Relaxed structures: amorphous Zr50Nb29Bi21 oxide

A learned potential made each cell by melting and quenching, and DFT then relaxed it at 0 K.

A cell of the glass, with its volume free (Bi7Nb9O65Zr16), relaxed in r2SCAN+rVV10:
97
Lattice="10.8717 0 0 0 10.8717 0 0 0 10.8717" pbc="T T T"
Nb 4.604 3.267 0.136
Bi 5.943 0.229 0.33
Zr 1.508 4.301 0.346
O 10.318 4.542 0.274
O 2.499 6.153 0.334
Zr 5.761 6.677 0.522
Zr 8.658 9.061 0.567
O 6.179 2.313 0.769
O 1.533 2.312 0.869
Nb 2.555 7.891 1.073
O 7.975 10.85 1.277
O 7.895 5.477 1.397
O 7.154 7.906 1.41
O 4.413 7.985 1.63
O 10.719 0.662 1.698
O 3.774 3.666 1.718
Bi 8.086 3.226 1.885
O 1.086 4.694 2.277
O 5.352 5.749 2.333
O 9.655 8.992 2.313
O 2.835 9.701 2.321
O 1.259 7.555 2.353
O 5.328 0.225 2.504
Bi 1.846 0.664 2.862
Zr 9.274 0.014 3.155
Zr 7.313 6.492 3.206
O 6.361 3.406 3.255
Zr 4.612 9.322 3.298
O 8.043 1.623 3.467
O 9.57 4.044 3.586
Zr 4.625 4.466 3.739
Zr 10.756 8.001 3.753
O 0.429 10.198 3.88
Nb 0.582 4.332 3.953
O 8.969 7.071 4.034
O 6.027 7.935 3.956
Zr 6.03 1.37 4.074
O 7.82 9.896 4.169
O 2.55 4.16 4.402
O 0.759 2.374 4.489
O 4.375 2.475 4.498
O 0.487 6.115 4.711
O 6.327 5.609 4.789
O 3.791 8.435 4.944
O 2.493 0.294 5.115
O 5.171 10.596 5.058
O 9.569 0.528 5.295
Zr 2.592 2.451 5.606
Bi 8.87 2.693 5.604
O 4.011 5.791 5.626
Nb 5.341 7.172 5.644
O 10.367 8.734 5.678
O 6.64 1.892 6.035
Zr 8.43 9.507 5.958
Zr 0.576 10.788 5.998
O 7.034 8.061 6.529
Zr 3.789 9.947 6.491
O 10.568 4.055 6.633
Bi 10.193 6.171 6.653
O 1.288 1.513 7.07
O 3.956 1.266 7.2
O 2.752 3.658 7.24
O 4.428 8.051 7.227
O 1.87 9.628 7.235
O 8.015 4.344 7.283
O 7.509 10.747 7.268
O 5.8 6.109 7.649
O 1.232 6.714 7.586
O 9.945 10.199 7.642
Nb 5.928 1.187 7.655
O 9.124 1.87 7.682
Bi 3.18 5.724 7.711
O 5.223 10.217 8.067
O 5.639 3.139 8.264
Nb 6.697 4.673 8.526
Zr 6.144 8.249 8.521
Zr 2.573 2.095 8.711
Zr 9.761 3.513 8.687
O 9.906 5.629 8.848
Bi 0.674 8.728 8.808
Nb 8.754 0.257 8.863
O 6.961 1.143 9.296
O 0.739 3.004 9.467
O 1.501 0.484 9.614
O 7.633 9.453 9.573
O 7.332 6.606 9.702
O 8.073 4.084 9.837
O 3.07 3.856 9.851
O 4.92 7.797 9.965
O 4.131 1.575 10.121
O 9.43 1.814 10.086
O 10.009 10.295 10.227
O 5.521 4.83 10.401
O 2.046 8.844 10.459
Nb 9.048 5.842 10.58
Nb 0.271 1.244 10.755
O 9.874 7.477 10.84

A cell of the glass, with its volume free (Bi7Nb9O65Zr16), relaxed in r2SCAN+rVV10:
97
Lattice="10.8438 0 0 0 10.8438 0 0 0 10.8438" pbc="T T T"
O 8.664 3.571 0.023
O 0.736 4.005 0.202
O 2.588 8.689 0.333
O 5.503 8.359 0.53
O 6.735 5.687 0.565
Bi 9.478 1.309 0.686
Bi 2.217 0.498 1.09
Zr 2.296 4.999 1.083
Zr 9.952 4.969 1.123
O 0.966 6.541 1.111
Zr 6.884 3.628 1.218
O 5.146 2.272 1.419
O 9.045 6.72 1.591
O 8.637 10.162 1.558
O 3.487 6.66 1.689
O 0.675 9.314 1.668
Zr 5.549 6.753 1.802
Bi 6.559 10.648 1.771
O 7.624 1.73 1.886
O 0.602 1.694 2.006
Zr 9.659 8.463 2.197
Nb 2.006 7.929 2.306
O 8.523 4.187 2.47
O 5.632 4.613 2.556
O 6.792 8.185 2.645
O 2.739 3.794 2.651
O 0.363 4.676 2.837
O 2.939 9.284 3.204
O 3.286 1.465 3.377
Zr 4.546 3.132 3.367
O 0.327 7.615 3.445
Zr 1.216 2.633 3.69
O 5.162 6.89 3.87
O 2.44 6.555 4.053
O 8.599 8.737 4.106
O 10.054 2.552 4.374
O 5.457 9.987 4.389
Nb 0.668 5.701 4.462
Nb 6.475 8.388 4.545
Bi 8.438 3.915 4.591
Zr 3.448 10.742 4.637
O 1.287 0.799 4.707
O 9.555 5.78 4.655
Bi 10.1 0.214 4.825
O 5.81 2.638 4.922
O 3.999 4.341 5.036
O 1.274 4.173 5.217
Nb 4.018 6.269 5.285
O 7.292 6.75 5.579
Zr 9.233 7.654 5.741
O 10.684 9.195 5.861
O 5.008 7.875 6.002
O 3.967 1.329 6.125
O 2.628 9.866 6.244
O 0.263 6.7 6.319
O 7.406 9.037 6.363
Nb 4.979 3.072 6.651
O 2.743 6.825 6.66
O 9.634 0.904 6.796
O 5.023 5.447 6.91
Zr 1.365 8.494 7.088
O 6.702 3.256 7.379
Zr 6.347 7.22 7.437
O 9.346 4.497 7.456
O 3.385 3.655 7.735
O 9.066 7.313 7.775
Zr 3.32 0.273 7.861
O 4.991 9.955 7.947
Bi 7.053 10.555 7.955
Nb 10.408 5.889 8.146
O 1.605 1.365 8.173
O 1.223 4.897 8.249
Zr 3.336 5.632 8.279
Nb 10.484 0.737 8.443
O 4.848 1.778 8.381
O 0.149 9.693 8.382
O 7.104 5.774 8.725
O 2.566 9.249 8.687
O 4.587 7.158 8.821
Zr 7.912 4.012 8.895
O 0.927 7.349 8.903
O 6.78 8.669 8.945
O 10.504 2.511 9.21
Zr 1.62 3.168 9.282
O 8.9 0.423 9.452
Zr 4.481 8.947 9.765
O 9.595 5.679 9.882
O 3.739 0.117 10.067
O 6.264 3.184 10.076
O 3.143 4.904 10.142
Nb 0.855 8.899 10.197
Nb 4.902 1.779 10.318
Bi 7.987 7.284 10.302
O 0.695 0.076 10.434
O 6.191 0.336 10.51
O 2.954 2.338 10.69
O 9.98 8.484 10.737

A cell of the glass, with its volume free (Bi7Nb9O65Zr16), relaxed in r2SCAN+rVV10:
97
Lattice="11.1085 0 0 0 11.1085 0 0 0 11.1085" pbc="T T T"
O 1.287 6.585 0.154
Zr 4.76 7.17 0.603
O 6.632 3.102 0.667
O 9.386 6.305 0.678
O 6.499 6.013 0.787
O 5.955 10.961 1.272
O 9.017 1.926 1.415
O 1.99 2.431 1.357
Zr 2.479 4.755 1.452
Bi 1.459 8.321 1.507
O 8.078 8.957 1.523
O 10.744 10.438 1.539
O 4.594 4.153 1.812
Nb 0.971 0.917 1.941
O 3.134 6.649 1.975
O 0.391 4.968 2.1
O 5.138 8.267 2.304
Zr 6.601 4.552 2.417
Nb 9.963 5.841 2.407
Bi 4.942 1.503 2.464
O 10.652 7.805 2.495
O 8.648 4.446 2.56
O 2.298 10.968 2.747
Zr 6.573 9.597 2.907
Nb 9.62 9.577 2.931
O 11.077 1.659 3.237
O 8.281 11.006 3.178
O 6.57 2.645 3.311
O 2.462 4.266 3.51
Bi 8.817 1.999 3.602
O 6.464 5.953 3.828
O 8.235 8.519 3.906
O 5.164 10.879 3.859
Bi 4.352 7.066 4.098
O 9.497 6.22 4.323
O 10.619 10.031 4.392
O 3.444 1.716 4.513
O 2.677 8.664 4.605
Zr 3.202 10.669 4.655
O 5.909 8.515 4.815
Nb 2.713 3.346 5.072
Zr 7.614 7.059 5.251
O 9.991 3.761 5.423
O 1.163 6.007 5.519
Nb 10.502 5.461 5.873
O 3.982 4.297 6.023
O 1.752 10.962 6.042
O 7.236 0.325 6.198
O 1.286 2.946 6.172
O 9.918 1.02 6.401
O 3.949 7.274 6.378
Zr 1.936 7.707 6.386
Zr 10.946 10.429 6.428
Zr 6.16 9.866 6.477
O 6.424 5.861 6.638
O 11.011 8.36 6.642
O 4.201 10.513 6.564
O 9.023 6.421 6.709
O 7.695 8.493 6.745
Zr 10.646 2.706 7.266
Bi 4.483 5.633 7.603
O 10.599 4.776 7.715
O 8.588 2.605 7.843
Zr 8.11 0.657 7.999
O 9.48 10.143 7.99
Bi 7.796 4.8 8.131
Zr 9.289 8.058 8.115
O 2.215 8.906 8.089
Zr 2.786 10.935 8.057
O 2.162 6.378 8.15
O 6.601 10.239 8.445
O 0.69 10.982 8.389
O 2.643 1.774 8.594
O 5.921 4.173 9.146
O 10.951 7.187 9.073
O 0.257 2.754 9.195
O 8.092 6.747 9.222
Nb 1.803 7.61 9.543
O 3.964 10.706 9.687
O 9.343 0.919 9.922
O 6.865 1.229 9.859
Zr 10.646 10.475 10.002
Bi 10.817 5.16 10.056
O 9.191 8.946 10.121
Nb 1.827 2.313 10.197
O 8.804 3.881 10.271
Zr 5.775 10.558 10.316
O 3.405 7.985 10.475
O 0.985 9.152 10.594
O 3.914 2.507 10.666
O 1.704 4.166 10.676
O 6.066 8.51 10.741
Nb 5.117 3.85 10.808
O 3.984 5.382 10.839
Nb 8.264 2.246 10.892
O 0.886 0.796 10.983
Zr 7.946 7.645 11.091
